Relaxed structures: Nb(110) on S-ended Ti2SC(0001) (211 MAX structure)

The metal film is strained to fit the substrate, and the learned potential PET-MAD placed it. DFT then relaxed the substrate's upper half and the film's two nearest planes, with the rest of the film rigid.

The substrate's slab alone (10 C, 10 S and 20 Ti atoms), relaxed in r2SCAN+rVV10:
40
Lattice="4.7932 -2.7673 0 1.5977 8.302 0 0 0 29.8371" pbc="T T F"
Ti 3.195 -1.845 5.5
Ti 1.597 0.923 5.5
Ti 4.793 0.923 5.5
Ti 3.195 3.69 5.5
Ti 1.597 6.457 5.5
C 0 0 6.503
C 3.195 0 6.503
C 1.598 2.768 6.503
C 4.793 2.768 6.503
C 3.195 5.535 6.503
Ti 1.598 -0.922 7.686
Ti 4.793 -0.922 7.686
Ti 3.196 1.845 7.686
Ti 1.598 4.612 7.686
Ti 4.793 4.612 7.686
S 3.195 -1.845 9.363
S 1.598 0.922 9.363
S 4.793 0.922 9.363
S 3.196 3.69 9.363
S 1.598 6.457 9.363
Ti 1.598 -0.922 11.053
Ti 4.793 -0.923 11.053
Ti 3.195 1.845 11.053
Ti 1.598 4.612 11.053
Ti 4.793 4.612 11.053
C 0 0 12.146
C 3.195 0 12.146
C 1.597 2.767 12.146
C 4.793 2.767 12.146
C 3.195 5.534 12.146
Ti 3.194 -1.845 13.4
Ti 1.597 0.922 13.4
Ti 4.792 0.922 13.4
Ti 3.195 3.69 13.4
Ti 1.597 6.457 13.4
S 1.597 -0.922 14.904
S 4.793 -0.923 14.904
S 3.195 1.845 14.904
S 1.597 4.612 14.904
S 4.793 4.612 14.904

The strained film alone (24 Nb atoms), relaxed in r2SCAN+rVV10:
24
Lattice="4.7932 -2.7673 0 1.5977 8.302 0 0 0 29.8371" pbc="T T F"
Nb 4.419 -1.595 17.026
Nb 2.022 -0.211 17.026
Nb 4.951 1.172 17.026
Nb 2.555 2.556 17.026
Nb 5.484 3.939 17.026
Nb 3.087 5.323 17.026
Nb 3.485 0.479 19.346
Nb 1.088 1.862 19.346
Nb 4.018 3.246 19.346
Nb 1.621 4.63 19.346
Nb 4.55 6.013 19.346
Nb 2.153 7.397 19.346
Nb 4.416 -1.598 21.731
Nb 2.02 -0.215 21.731
Nb 4.949 1.169 21.731
Nb 2.552 2.553 21.731
Nb 5.481 3.936 21.731
Nb 3.085 5.32 21.731
Nb 3.484 0.477 24.061
Nb 1.088 1.861 24.061
Nb 4.017 3.244 24.061
Nb 1.62 4.628 24.061
Nb 4.549 6.012 24.061
Nb 2.153 7.395 24.061
